Relaxed structures from a DFT study of interstitial H near the interface of SiO2 on Si0.5Ge0.5(001) strained to Si

They can include metastable forms and reference structures, such as a clean host or a free molecule. Learned potentials proposed many of the starting structures, and made any amorphous part.

A periodic cell (Ge44H7O69Si89, charge -1), relaxed in r2SCAN:
209
Lattice="10.8886 0 0 0 10.8886 0 0.5626 0.159 30.5215" pbc="T T T"
O 2.869 8.157 0.126
O 8.382 2.666 0.244
Si 4.404 4.143 0.626
Si 1.698 7.082 0.582
Si 3.941 9.318 0.622
Si 1.323 1.242 0.704
Si 9.147 9.102 0.744
Si 7.288 1.54 0.758
Si 9.448 3.783 0.838
Si 7.506 7.35 0.757
Si 2.806 5.393 1.863
Ge 5.626 8.23 1.94
Ge 5.727 2.798 2.045
Si 8.317 5.496 1.994
Ge 0.147 8.228 1.96
Si 2.818 10.878 1.997
Si 8.286 10.821 2.113
Ge 0.109 2.634 2.172
Ge 4.21 6.765 3.304
Ge 4.224 1.388 3.358
Si 1.538 4.084 3.393
Ge 9.719 6.791 3.427
Si 1.498 9.553 3.425
Si 7.025 4.161 3.471
Si 6.885 9.555 3.482
Ge 9.623 1.268 3.557
Si 2.883 8.178 4.743
Si 2.894 2.767 4.787
Ge 5.563 5.438 4.83
Si 8.314 8.196 4.792
Si 8.326 2.769 4.857
Ge 0.179 5.399 4.853
Ge 0.154 10.812 4.922
Ge 5.54 10.901 4.872
Ge 1.555 1.384 6.222
Si 4.2 4.088 6.235
Ge 1.576 6.823 6.217
Ge 6.983 6.829 6.221
Si 4.164 9.512 6.222
Ge 6.969 1.401 6.252
Si 9.671 4.071 6.262
Si 9.622 9.492 6.269
Si 2.879 5.427 7.643
Si 8.31 5.419 7.623
Ge 0.157 8.181 7.643
Ge 5.591 8.218 7.637
Si 2.845 10.857 7.628
Si 8.303 10.873 7.644
Ge 0.167 2.742 7.667
Ge 5.589 2.782 7.662
Ge 4.183 1.364 9.017
Ge 9.654 6.786 9.035
Ge 9.644 1.352 9.074
Si 1.553 4.085 9.052
Si 6.992 4.106 9.063
Ge 4.217 6.813 9.06
Si 1.519 9.537 9.055
Si 6.967 9.556 9.054
Ge 11.041 5.396 10.442
Si 8.318 8.191 10.414
Ge 5.568 10.903 10.438
Si 2.887 2.75 10.452
Si 8.311 2.765 10.473
Ge 5.615 5.43 10.482
Si 2.869 8.212 10.452
Ge 11.03 10.846 10.494
Ge 1.549 6.782 11.839
Si 4.191 9.582 11.845
Ge 1.562 1.37 11.871
Ge 6.93 1.402 11.876
Si 4.231 4.074 11.869
Si 9.668 4.091 11.873
Ge 7.016 6.833 11.881
Si 9.614 9.489 11.859
Si 2.92 5.42 13.249
Ge 10.998 8.12 13.231
Ge 5.599 8.269 13.215
Si 8.239 10.835 13.204
Ge 11.062 2.763 13.261
Si 8.35 5.43 13.299
Si 2.89 10.887 13.313
Ge 5.575 2.797 13.37
Ge 9.595 1.322 14.516
Si 1.599 4.088 14.649
Ge 4.273 6.859 14.623
Si 1.498 9.466 14.555
Si 6.934 9.557 14.691
Ge 4.178 1.401 14.817
Si 7.009 4.168 14.75
Ge 9.653 6.793 14.773
H 9.755 9.592 14.984
Si 10.792 10.605 15.776
Si 8.351 2.691 15.982
Si 2.811 8.174 15.956
Ge 11.119 5.371 16.092
Ge 5.791 5.708 16.122
Si 8.326 8.296 16.101
Si 3.006 2.976 16.214
Ge 5.61 10.889 16.182
O 0.996 0.805 16.498
Si 10.086 3.583 17.255
Si 7.294 1.179 17.431
Si 4.196 4.606 17.359
Si 1.804 6.597 17.377
Si 3.981 9.592 17.367
Si 9.428 9.788 17.472
Si 0.771 1.906 17.645
O 2.268 2.567 17.67
Ge 6.96 7.178 17.742
O 3.029 5.637 17.913
O 8.368 10.959 17.992
H 3.064 10.533 18.07
H 9.696 3.981 18.622
O 6.75 2.026 18.721
O 4.979 4.009 18.663
O 1.075 7.254 18.683
O 9.932 9 18.841
Si 5.353 8.523 18.878
O 11.217 1.148 19.018
Si 6.296 3.425 19.385
O 7.539 4.474 19.428
O 9.594 6.406 19.486
Si 10.621 7.673 19.474
Si 8.001 6.034 19.637
O 5.955 9.814 19.737
O 4.753 7.511 20.043
Si 10.939 1.196 20.597
O 5.844 3.125 20.897
O 9.351 1.139 20.981
O 11.078 8.086 20.98
O 0.679 2.571 21.147
O 7.739 6.333 21.238
Si 5.659 10.383 21.223
O 0.724 10.748 21.247
O 4.68 0.777 21.288
O 3.261 2.939 21.533
Si 4.566 7.658 21.644
Si 4.729 2.33 21.741
O 1.596 4.946 21.888
Si 10.963 9.412 21.898
O 7.06 10.856 21.858
Si 1.776 3.323 22.049
O 3.04 7.258 22.006
Si 8.617 0.226 22.109
O 4.936 9.186 22.06
O 9.384 9.69 22.166
O 5.516 6.66 22.486
Si 7.019 6.106 22.67
Si 2.33 6.052 22.811
O 7.006 4.546 23.137
O 5.226 2.511 23.279
O 0.817 9.153 23.307
O 8.757 0.963 23.538
O 1.492 2.821 23.56
O 3.475 5.224 23.607
O 1.34 6.659 23.932
O 7.704 6.957 23.874
Si 6.223 3.494 24.097
H 1.959 3.23 24.295
Si 0.676 8.034 24.458
O 10.025 7.729 24.752
Si 8.115 1.206 24.989
O 7.23 2.561 24.952
Si 3.935 5.113 25.139
O 5.357 4.359 25.161
Si 8.588 7.207 25.201
O 7.214 10.8 25.417
O 2.768 4.205 25.815
O 4.059 6.573 25.811
O 1.362 8.56 25.808
O 9.347 1.435 26.014
O 8.731 5.804 26.019
O 7.97 8.357 26.175
O 5.453 8.833 26.195
H 2.814 10.572 26.324
Si 6.901 9.552 26.412
O 0.79 2.676 26.661
Si 4.566 7.66 26.9
Si 2.152 9.412 26.93
Si 10.183 2.228 27.138
Si 2.065 3.558 27.116
O 9.39 3.606 27.485
Si 8.998 5.185 27.491
O 3.278 8.398 27.552
O 3.157 2.614 27.837
O 5.322 4.16 27.913
O 6.936 10.17 27.917
O 5.445 6.839 27.998
O 1.656 4.767 28.095
O 1.113 9.944 28.056
O 5.419 1.457 28.242
O 10.219 6.033 28.173
O 7.637 5.352 28.344
O 10.373 1.178 28.366
Si 4.607 2.827 28.517
Si 6.049 5.455 28.591
Si 6.185 0.232 28.992
Si 0.607 5.535 29.051
Si 11.04 10.759 29.072
O 9.927 9.745 29.684
O 1.424 6.731 29.77
H 7.768 7.283 29.846
O 5.115 10.218 29.81
O 7.271 0.915 29.966
O 4.458 3.13 30.102
O 10.92 4.477 30.116
H 2.454 2.303 30.226
O 5.763 5.394 30.192
O 0.973 0.332 30.379

A periodic cell (Ge44H7O69Si89, charge -1), relaxed in r2SCAN:
209
Lattice="10.8886 0 0 0 10.8886 0 0.5626 0.159 30.5215" pbc="T T T"
O 2.867 8.159 0.128
O 8.381 2.668 0.248
Si 4.406 4.141 0.633
Si 1.698 7.082 0.587
Si 3.939 9.319 0.626
Si 1.323 1.24 0.706
Si 9.147 9.099 0.745
Si 7.288 1.541 0.765
Si 9.449 3.782 0.843
Si 7.507 7.348 0.758
Si 2.807 5.392 1.863
Ge 5.626 8.229 1.938
Si 8.316 5.495 1.998
Ge 0.145 8.227 1.964
Si 2.815 10.877 2.002
Ge 5.726 2.796 2.052
Si 8.288 10.82 2.111
Ge 0.111 2.633 2.173
Ge 4.211 6.764 3.303
Ge 4.222 1.386 3.363
Si 1.54 4.084 3.393
Ge 9.717 6.791 3.431
Si 1.494 9.553 3.431
Si 7.025 4.16 3.475
Si 6.886 9.555 3.478
Ge 9.625 1.265 3.556
Si 2.882 8.176 4.741
Si 2.893 2.768 4.79
Ge 5.561 5.438 4.833
Si 8.31 8.196 4.794
Si 8.327 2.764 4.855
Ge 0.18 5.397 4.852
Ge 0.15 10.812 4.929
Ge 5.542 10.898 4.87
Ge 1.553 1.387 6.224
Si 4.2 4.087 6.239
Ge 1.577 6.819 6.216
Ge 6.977 6.832 6.223
Si 4.165 9.51 6.216
Ge 6.969 1.397 6.25
Si 9.671 4.067 6.256
Si 9.615 9.489 6.272
Si 2.878 5.427 7.648
Si 8.309 5.415 7.611
Ge 0.159 8.179 7.639
Ge 5.579 8.214 7.641
Si 2.852 10.86 7.619
Si 8.291 10.865 7.648
Ge 0.164 2.745 7.669
Ge 5.595 2.782 7.658
Ge 4.191 1.362 9.012
Ge 9.655 6.775 9.022
Si 1.532 9.534 9.038
Ge 9.637 1.35 9.068
Si 1.553 4.086 9.057
Si 6.993 4.115 9.056
Ge 4.209 6.808 9.076
Si 6.95 9.551 9.061
Si 2.902 2.751 10.445
Ge 11.042 5.401 10.448
Si 8.297 8.158 10.394
Si 8.309 2.772 10.464
Ge 5.623 5.43 10.49
Si 2.866 8.225 10.463
Ge 11.045 10.844 10.463
Ge 5.542 10.888 10.454
Ge 1.577 1.36 11.844
Si 9.608 9.482 11.786
Ge 6.915 1.416 11.851
Si 4.233 4.077 11.877
Si 9.669 4.088 11.871
Ge 1.544 6.795 11.851
Ge 6.989 6.852 11.904
Si 4.192 9.553 11.888
Si 8.259 10.838 13.107
Ge 11.103 2.765 13.231
Ge 10.939 8.114 13.216
Si 8.331 5.414 13.28
Si 2.947 5.454 13.258
Ge 5.705 8.387 13.292
Si 2.853 10.874 13.322
Ge 5.557 2.776 13.386
Ge 9.638 1.292 14.441
Si 1.621 4.102 14.631
Ge 4.307 6.922 14.597
Si 1.43 9.444 14.567
Si 7.023 4.136 14.748
Ge 4.145 1.378 14.839
Ge 9.63 6.757 14.775
Si 7.104 9.748 14.862
H 8.046 10.74 15.728
Si 10.885 10.736 15.848
Si 8.364 2.615 15.953
Si 2.781 8.152 15.963
Ge 11.132 5.362 16.078
Ge 5.802 5.712 16.093
Si 8.283 8.188 16.143
Si 3.016 3.001 16.203
Ge 5.52 10.872 16.263
O 1.065 0.862 16.578
Si 10.062 3.59 17.221
Si 4.241 4.593 17.341
Si 7.325 1.094 17.428
Si 1.829 6.551 17.387
Si 3.882 9.576 17.418
Si 9.41 9.756 17.4
Si 0.794 1.995 17.701
O 2.284 2.655 17.689
Ge 6.919 7.149 17.785
O 3.078 5.62 17.912
O 8.402 10.894 18.074
H 2.934 10.44 18.179
O 5.045 3.97 18.618
H 9.653 4.003 18.576
O 6.853 2.008 18.723
O 1.122 7.165 18.724
O 10.07 8.989 18.715
Si 5.312 8.528 18.888
O 11.236 1.213 19.049
Si 6.349 3.391 19.373
Si 10.658 7.667 19.442
O 7.569 4.468 19.459
O 9.591 6.432 19.471
Si 8.011 6.03 19.659
O 5.918 9.823 19.735
O 4.763 7.501 20.064
Si 10.937 1.226 20.626
O 5.854 3.099 20.876
O 11.076 8.111 20.949
O 9.348 1.169 20.996
O 0.675 2.592 21.193
Si 5.646 10.391 21.226
O 4.656 0.776 21.301
O 7.76 6.338 21.258
O 0.716 10.767 21.251
O 3.268 2.962 21.53
Si 4.731 2.335 21.735
Si 4.576 7.659 21.664
O 7.05 10.877 21.841
O 1.598 4.962 21.91
Si 10.951 9.423 21.881
O 3.049 7.271 22.029
Si 8.607 0.236 22.102
Si 1.791 3.341 22.074
O 4.949 9.187 22.075
O 9.368 9.695 22.135
O 5.528 6.659 22.501
Si 7.032 6.108 22.685
Si 2.335 6.066 22.832
O 7.017 4.546 23.145
O 5.231 2.52 23.271
O 0.797 9.156 23.292
O 8.752 0.947 23.544
O 1.53 2.833 23.586
O 3.478 5.232 23.623
O 1.343 6.676 23.949
O 7.716 6.961 23.887
Si 6.228 3.492 24.099
H 2.001 3.244 24.318
Si 0.676 8.055 24.46
O 10.031 7.747 24.777
Si 8.116 1.2 24.995
O 7.23 2.554 24.954
O 5.363 4.356 25.166
Si 3.943 5.113 25.153
Si 8.595 7.211 25.217
O 7.216 10.795 25.43
O 2.775 4.204 25.826
O 4.067 6.571 25.826
O 1.379 8.605 25.791
O 9.351 1.435 26.015
O 8.742 5.802 26.022
O 7.967 8.351 26.194
O 5.452 8.835 26.209
Si 6.901 9.55 26.427
H 2.841 10.593 26.36
O 0.791 2.676 26.67
Si 4.566 7.662 26.915
Si 2.162 9.429 26.938
Si 10.183 2.227 27.143
Si 2.067 3.556 27.125
O 9.387 3.604 27.49
Si 9 5.184 27.496
O 3.272 8.397 27.559
O 3.159 2.611 27.844
O 5.32 4.164 27.918
O 6.937 10.168 27.931
O 5.442 6.843 28.016
O 1.661 4.766 28.104
O 1.113 9.949 28.059
O 5.424 1.461 28.243
O 10.222 6.03 28.178
O 7.637 5.356 28.342
O 10.369 1.179 28.371
Si 4.61 2.828 28.521
Si 6.051 5.457 28.599
Si 6.183 0.235 28.999
Si 0.609 5.534 29.058
Si 11.038 10.76 29.076
O 9.927 9.741 29.684
O 1.423 6.732 29.776
H 7.772 7.279 29.847
O 5.107 10.225 29.814
O 7.268 0.918 29.974
O 4.461 3.128 30.106
O 10.921 4.476 30.121
H 2.456 2.295 30.224
O 5.772 5.389 30.201
O 0.969 0.331 30.384

A periodic cell (Ge44H7O69Si89, net moment 1 μB), relaxed in r2SCAN:
209
Lattice="10.8886 0 0 0 10.8886 0 0.5626 0.159 30.5215" pbc="T T T"
O 2.87 8.143 0.122
O 8.388 2.651 0.243
Si 4.401 4.138 0.635
Si 1.696 7.072 0.576
Si 3.937 9.306 0.616
Si 1.317 1.224 0.704
Si 7.506 7.332 0.745
Si 9.141 9.086 0.734
Si 7.289 1.531 0.758
Si 9.455 3.767 0.83
Si 2.804 5.385 1.863
Ge 0.145 8.218 1.949
Ge 5.627 8.215 1.925
Ge 5.73 2.787 2.042
Si 8.319 5.479 1.98
Si 2.815 10.861 1.992
Si 8.288 10.806 2.105
Ge 0.117 2.626 2.169
Ge 4.229 1.369 3.343
Ge 4.217 6.751 3.293
Si 1.546 4.069 3.388
Ge 9.728 6.768 3.407
Si 1.497 9.535 3.418
Ge 9.633 1.248 3.545
Si 7.034 4.144 3.462
Si 6.89 9.534 3.468
Si 2.889 8.161 4.728
Si 2.903 2.747 4.772
Si 8.336 2.748 4.841
Ge 0.184 5.38 4.839
Ge 5.569 5.419 4.816
Si 8.323 8.168 4.766
Ge 0.158 10.793 4.917
Ge 5.544 10.88 4.853
Ge 1.567 1.365 6.207
Ge 6.977 1.375 6.229
Si 9.681 4.047 6.243
Si 4.211 4.064 6.219
Ge 1.585 6.799 6.198
Ge 6.998 6.805 6.199
Si 4.17 9.495 6.202
Si 9.626 9.456 6.247
Ge 0.179 2.723 7.649
Ge 5.6 2.754 7.64
Si 2.888 5.404 7.621
Si 8.319 5.39 7.601
Ge 0.167 8.151 7.623
Ge 5.604 8.197 7.602
Si 2.858 10.839 7.612
Si 8.303 10.833 7.61
Ge 4.197 1.343 9.004
Ge 9.657 1.301 9.024
Si 1.566 4.066 9.035
Si 7.009 4.071 9.037
Ge 9.668 6.749 9.013
Ge 4.242 6.787 9.022
Si 1.534 9.508 9.027
Si 6.96 9.535 9.033
Si 2.905 2.734 10.433
Si 8.329 2.7 10.418
Ge 5.629 5.399 10.445
Ge 11.053 5.367 10.435
Si 2.905 8.195 10.407
Si 8.318 8.16 10.368
Ge 5.566 10.876 10.438
Ge 11.048 10.821 10.459
Ge 1.584 1.338 11.839
Si 9.684 4 11.818
Si 4.249 4.061 11.847
Ge 1.599 6.768 11.789
Ge 7.025 6.808 11.837
Si 9.61 9.467 11.798
Si 4.184 9.557 11.85
Ge 6.934 1.387 11.859
Ge 11.037 8.122 13.134
Ge 11.093 2.707 13.249
Si 8.34 5.329 13.177
Si 2.944 5.406 13.233
Ge 5.609 8.232 13.188
Si 8.243 10.797 13.167
Si 2.881 10.883 13.324
Ge 5.579 2.786 13.361
Ge 9.612 1.249 14.501
Ge 9.878 6.516 14.483
Si 1.666 4.026 14.622
Ge 4.281 6.853 14.615
Si 1.451 9.451 14.556
Si 7.031 4.162 14.719
Si 6.882 9.584 14.659
Ge 4.195 1.401 14.834
H 9.004 7.484 15.658
Si 8.387 2.69 15.941
Si 2.819 8.192 15.946
Si 10.91 10.712 15.878
Ge 0.328 5.318 16.055
Ge 5.832 5.716 16.112
Si 3.06 2.991 16.225
Ge 5.647 10.914 16.203
Si 8.009 8.502 16.354
O 1.066 0.88 16.575
Si 10.095 3.608 17.235
Si 3.965 9.644 17.349
Si 7.333 1.254 17.443
Si 4.232 4.636 17.365
Si 1.829 6.615 17.357
Si 9.402 9.886 17.487
Si 0.814 1.994 17.727
O 2.307 2.648 17.699
O 3.065 5.677 17.892
Ge 6.816 7.188 17.873
O 8.516 0.276 18.045
H 3.033 10.612 17.988
H 9.654 4.07 18.564
O 6.746 2.102 18.701
O 4.995 4.088 18.697
O 1.068 7.247 18.651
O 9.997 9.054 18.773
Si 5.221 8.56 18.942
O 0.383 1.195 19.067
Si 6.303 3.479 19.415
Si 10.637 7.718 19.449
O 7.55 4.526 19.463
O 9.574 6.481 19.467
Si 8.003 6.082 19.694
O 5.891 9.832 19.766
O 4.589 7.583 20.101
Si 10.958 1.233 20.649
O 5.853 3.138 20.913
O 11.1 8.139 20.942
O 9.366 1.166 21
O 0.681 2.617 21.185
O 4.67 0.805 21.323
O 7.758 6.379 21.284
Si 5.645 10.41 21.265
O 0.741 10.782 21.289
O 3.266 2.983 21.532
Si 4.516 7.702 21.716
Si 4.725 2.362 21.765
O 7.069 10.88 21.839
O 1.596 4.983 21.928
Si 10.973 9.432 21.91
Si 8.623 0.24 22.118
Si 1.79 3.361 22.083
O 3.005 7.32 22.13
O 4.946 9.217 22.125
O 9.388 9.701 22.148
O 5.499 6.669 22.468
Si 7.002 6.133 22.703
Si 2.313 6.072 22.887
O 7.001 4.569 23.146
O 5.218 2.545 23.299
O 0.812 9.134 23.313
O 8.757 0.956 23.553
O 1.527 2.834 23.585
O 3.475 5.235 23.644
O 7.657 6.987 23.912
O 1.307 6.646 24.008
Si 6.229 3.514 24.118
H 1.997 3.227 24.328
Si 0.649 8.042 24.491
O 9.989 7.76 24.752
Si 8.107 1.204 25.003
O 7.237 2.569 24.953
O 5.374 4.383 25.186
Si 3.938 5.111 25.176
Si 8.566 7.224 25.229
O 7.196 10.802 25.419
O 2.782 4.174 25.827
O 4.039 6.571 25.848
O 1.326 8.589 25.834
O 9.335 1.424 26.031
O 8.727 5.813 26.026
O 7.957 8.366 26.211
O 5.438 8.834 26.205
H 2.809 10.582 26.328
Si 6.882 9.56 26.424
O 0.777 2.668 26.666
Si 4.551 7.669 26.924
Si 2.142 9.432 26.946
Si 2.051 3.547 27.124
Si 10.17 2.227 27.15
O 9.377 3.607 27.486
Si 8.982 5.184 27.498
O 3.262 8.412 27.566
O 3.131 2.606 27.867
O 5.282 4.173 27.927
O 6.921 10.182 27.923
O 5.43 6.852 28.025
O 1.639 4.776 28.076
O 1.118 9.971 28.079
O 10.196 6.03 28.195
O 5.409 1.47 28.25
O 7.613 5.344 28.338
O 10.358 1.187 28.386
Si 4.585 2.83 28.531
Si 6.029 5.459 28.601
Si 6.169 0.241 28.996
Si 0.597 5.529 29.049
Si 11.022 10.764 29.086
O 9.912 9.733 29.675
O 1.418 6.721 29.771
H 7.77 7.263 29.835
O 5.099 10.223 29.811
O 7.26 0.911 29.973
O 4.445 3.125 30.119
O 10.933 4.457 30.113
H 2.449 2.261 30.207
O 5.761 5.389 30.206
O 0.929 0.322 30.416

A periodic cell (Ge44H7O69Si89, net moment 1 μB), relaxed in r2SCAN:
209
Lattice="10.8886 0 0 0 10.8886 0 0.5626 0.159 30.5215" pbc="T T T"
O 2.854 8.166 0.125
O 8.37 2.676 0.243
Si 4.386 4.144 0.626
Si 1.684 7.09 0.578
Si 3.927 9.325 0.616
Si 1.308 1.243 0.701
Si 9.131 9.102 0.738
Si 7.278 1.548 0.754
Si 9.437 3.788 0.837
Si 7.49 7.353 0.75
Si 2.79 5.399 1.857
Ge 5.61 8.234 1.93
Ge 5.713 2.802 2.041
Si 8.301 5.501 1.989
Ge 0.131 8.234 1.955
Si 2.805 10.884 1.994
Si 8.274 10.827 2.103
Ge 0.098 2.639 2.168
Ge 4.195 6.771 3.295
Ge 4.209 1.395 3.35
Si 1.524 4.092 3.384
Ge 9.703 6.798 3.419
Si 1.481 9.56 3.42
Ge 9.612 1.27 3.55
Si 7.011 4.166 3.465
Si 6.866 9.565 3.465
Si 2.867 8.183 4.732
Si 2.88 2.776 4.775
Si 8.314 2.772 4.846
Ge 0.164 5.404 4.84
Ge 5.546 5.444 4.821
Si 8.293 8.207 4.771
Ge 0.137 10.817 4.92
Ge 5.524 10.907 4.859
Ge 1.541 1.396 6.211
Ge 6.953 1.405 6.237
Si 4.183 4.094 6.225
Si 9.658 4.077 6.246
Ge 1.559 6.825 6.203
Ge 6.965 6.845 6.202
Si 4.146 9.521 6.206
Si 9.593 9.494 6.254
Ge 5.576 2.788 7.644
Si 2.86 5.431 7.633
Si 8.296 5.434 7.592
Ge 5.568 8.226 7.621
Ge 11.016 8.177 7.618
Si 2.831 10.867 7.611
Si 8.279 10.876 7.632
Ge 0.155 2.756 7.656
Ge 4.172 1.371 9.002
Si 6.979 4.131 9.024
Ge 4.194 6.821 9.046
Ge 9.644 6.774 9.025
Si 1.483 9.541 9.011
Si 6.94 9.56 9.043
Ge 9.626 1.362 9.05
Si 1.542 4.093 9.051
Si 2.885 2.757 10.441
Si 8.304 2.802 10.426
Si 2.817 8.221 10.408
Si 8.294 8.182 10.385
Ge 5.542 10.907 10.435
Ge 5.604 5.437 10.458
Ge 11.03 5.395 10.455
Ge 11.019 10.855 10.461
Ge 1.555 1.366 11.846
Ge 6.906 1.469 11.813
Ge 1.535 6.799 11.845
Si 9.591 9.495 11.805
Si 4.118 9.584 11.803
Si 4.226 4.091 11.855
Si 9.659 4.074 11.88
Ge 7.006 6.83 11.865
Ge 5.517 8.252 13.128
Si 8.227 10.896 13.091
Si 2.925 5.431 13.247
Ge 10.951 8.136 13.218
Ge 11.073 2.732 13.266
Si 8.335 5.417 13.287
Si 2.857 10.895 13.317
Ge 5.559 2.809 13.367
Si 6.73 9.76 14.437
Ge 9.606 1.248 14.51
Si 1.647 4.051 14.64
Ge 4.277 6.869 14.632
Si 1.462 9.448 14.566
Si 7.024 4.145 14.75
Ge 4.165 1.411 14.821
Ge 9.719 6.702 14.755
H 7.652 8.762 15.296
Si 10.935 10.717 15.875
Si 8.392 2.662 15.979
Si 2.805 8.167 15.98
Ge 0.316 5.344 16.079
Ge 5.831 5.723 16.115
Si 3.049 3 16.231
Ge 5.616 10.919 16.172
Si 8.607 7.924 16.424
O 1.08 0.904 16.557
Si 10.107 3.613 17.25
Si 7.349 1.144 17.422
Si 4.265 4.607 17.372
Si 1.849 6.572 17.419
Si 4.015 9.59 17.35
Si 9.53 9.727 17.475
Si 0.82 1.996 17.727
O 2.315 2.647 17.715
O 3.1 5.636 17.938
Ge 6.968 7.087 17.861
O 8.416 10.875 17.903
H 3.114 10.537 18.068
O 5.097 3.99 18.634
H 9.687 4.052 18.591
O 6.841 1.977 18.734
O 1.117 7.199 18.731
Si 5.374 8.541 18.892
O 10.103 9.073 18.879
O 0.365 1.169 19.045
Si 6.373 3.375 19.41
O 7.627 4.412 19.511
O 9.609 6.455 19.531
Si 10.683 7.684 19.521
Si 8.048 5.983 19.731
O 5.964 9.833 19.737
O 4.75 7.527 20.032
Si 10.962 1.203 20.633
O 5.866 3.069 20.896
O 9.37 1.141 20.987
O 11.13 8.093 21.025
O 0.695 2.586 21.161
Si 5.673 10.381 21.241
O 4.671 0.756 21.308
O 7.797 6.295 21.315
O 0.75 10.759 21.28
O 3.278 2.945 21.52
Si 4.575 7.647 21.644
Si 4.732 2.312 21.754
O 1.612 4.953 21.894
Si 10.987 9.424 21.939
O 7.076 10.864 21.852
O 3.049 7.264 22.007
Si 8.632 0.231 22.121
Si 1.8 3.333 22.063
O 4.975 9.166 22.066
O 9.4 9.694 22.167
O 5.521 6.623 22.449
Si 7.014 6.081 22.719
Si 2.339 6.061 22.823
O 6.998 4.521 23.17
O 5.22 2.496 23.289
O 0.817 9.172 23.358
O 8.762 0.969 23.546
O 1.528 2.817 23.567
O 3.484 5.233 23.617
O 1.346 6.67 23.936
O 7.647 6.954 23.928
Si 6.21 3.47 24.128
H 1.973 3.234 24.312
Si 0.659 8.024 24.484
O 10.002 7.699 24.723
Si 8.118 1.193 25.003
O 7.216 2.537 24.977
O 5.338 4.336 25.183
Si 3.927 5.11 25.155
Si 8.575 7.197 25.229
O 7.228 10.776 25.414
O 2.745 4.21 25.815
O 4.06 6.568 25.825
O 1.312 8.521 25.859
O 9.347 1.424 26.027
O 8.723 5.789 26.033
O 7.987 8.351 26.212
O 5.463 8.822 26.196
H 2.776 10.548 26.286
Si 6.907 9.543 26.424
O 0.778 2.678 26.668
Si 4.568 7.662 26.908
Si 2.135 9.401 26.938
Si 2.052 3.56 27.12
Si 10.176 2.224 27.152
O 9.376 3.597 27.504
Si 8.987 5.175 27.507
O 3.28 8.406 27.553
O 3.149 2.616 27.834
O 5.308 4.169 27.922
O 6.928 10.176 27.922
O 5.443 6.847 28.012
O 1.651 4.769 28.104
O 1.124 9.953 28.078
O 5.411 1.466 28.242
O 10.208 6.029 28.182
O 10.371 1.179 28.381
O 7.628 5.348 28.361
Si 4.595 2.832 28.518
Si 6.041 5.459 28.602
Si 6.174 0.24 28.99
Si 0.6 5.538 29.054
Si 11.033 10.756 29.083
O 9.915 9.737 29.679
O 1.413 6.741 29.768
H 7.752 7.286 29.841
O 5.101 10.229 29.809
O 7.26 0.921 29.968
O 4.438 3.132 30.105
O 10.92 4.485 30.127
H 2.429 2.29 30.204
O 5.752 5.398 30.203
O 0.944 0.322 30.408
